Relaxed surfaces of Pr3Cu4Si4 (Immm)

Miller indices refer to the conventional cell with roughly a = 13.9 Å, b = 6.7 Å, c = 4.2 Å. A slab's termination, or an adsorbate's site, needn't be the most stable one. Unless it was free, the lattice is the bulk crystal's, which may come from another functional.

A (411) slab (20 Cu, 15 Pr and 20 Si atoms), relaxed in r2SCAN with the first 17 atoms held:
55
Lattice="7.9225 0 0 0.6917 10.1199 0 0 0 27.3978" pbc="T T F"
Si 3.49 6.7 11.529
Si 2.17 0.824 11.624
Cu 7.319 3.729 12.029
Cu 1.295 6.391 12.839
Si 6.444 9.296 13.244
Si 5.124 3.42 13.339
Cu 2.93 2.105 13.626
Pr 6.288 6.21 13.603
Pr 3.49 8.833 13.699
Pr 7.922 1.337 13.794
Cu 3.358 5.442 13.772
Si 1.163 4.127 14.059
Si 8.458 8.371 14.154
Cu 4.993 1.156 14.559
Cu 6.891 3.818 15.369
Si 4.118 6.723 15.773
Si 2.798 0.847 15.869
Si 2.291 4.197 8.174
Pr 2.343 1.064 8.447
Cu 5.331 1.47 8.405
Si 1.75 8.469 8.399
Pr 7.354 3.842 8.596
Pr 4.222 6.671 8.57
Cu 7.309 0.095 8.867
Cu 7.313 7.679 8.929
Si 4.392 3.54 9.009
Si 5.69 9.3 8.954
Cu 1.331 6.174 9.182
Cu 3.628 8.984 10.388
Si 0.161 1.735 10.615
Si 7.409 5.941 10.763
Cu 5.212 4.835 10.982
Pr 5.114 1.298 11.219
Pr 2.288 3.931 11.243
Cu 5.718 7.936 11.16
Pr 0.772 8.719 11.212
Pr 4 3.616 16.155
Pr 1.174 6.249 16.179
Pr 6.207 8.948 16.186
Cu 1.262 9.731 16.238
Cu 1.076 2.712 16.416
Si 6.801 1.606 16.635
Si 6.127 5.812 16.783
Cu 3.352 8.683 17.01
Cu 4.957 1.373 18.215
Si 1.896 4.007 18.389
Si 1.29 8.367 18.444
Cu 6.901 7.452 18.531
Cu 7.589 9.988 18.469
Pr 2.066 0.876 18.827
Pr 6.856 3.705 18.802
Cu 0.956 6.077 18.993
Pr 3.945 6.483 18.95
Si 5.229 9.198 18.999
Si 3.997 3.35 19.224

A (110) slab (8 Cu, 6 Pr and 8 Si atoms), relaxed in r2SCAN with the first 8 atoms held:
22
Lattice="4.2932 0 0 2.1466 7.8371 0 0 0 25.9948" pbc="T T F"
Si 2.147 3.668 11.276
Si 4.293 7.328 11.913
Cu 4.293 4.839 12.082
Pr 4.293 1.727 12.187
Pr 2.147 6.11 13.808
Cu 2.147 2.998 13.913
Si 2.147 0.509 14.082
Si 4.293 4.169 14.719
Pr 2.147 3.286 7.734
Si 4.293 5.41 7.986
Cu 4.294 7.794 8.254
Si 4.293 1.442 8.887
Cu 4.293 3.795 9.84
Pr 2.147 6.406 9.879
Cu 2.147 1.354 10.177
Cu 4.293 6.483 15.818
Pr 4.293 1.431 16.116
Cu 2.146 4.042 16.155
Si 2.147 6.395 17.108
Cu 2.146 0.043 17.741
Si 2.147 2.427 18.009
Pr 4.293 4.552 18.261

A (100) slab (8 Cu, 6 Pr and 8 Si atoms), relaxed in r2SCAN with the first 8 atoms held:
22
Lattice="4.2932 0 0 0 6.6584 0 0 0 27.8421" pbc="T T F"
Pr 2.147 3.329 11.06
Pr 2.147 0 12.967
Si 0 2.131 12.967
Si 0 4.527 12.967
Pr 2.147 3.329 14.875
Cu 0 1.227 15.293
Cu 0 5.431 15.293
Si 2.147 0 16.01
Pr 0 0 7.753
Cu 2.147 2.068 8.483
Cu 2.147 4.59 8.483
Si 0 3.329 8.7
Si 2.147 0 9.858
Cu 0 1.229 10.578
Cu 0 5.429 10.578
Si 0 3.329 17.066
Cu 2.147 2.111 17.743
Cu 2.147 4.547 17.743
Pr 0 0 18.146
Si 2.147 1.181 19.99
Si 2.147 5.477 19.99
Pr 0 3.329 20.208
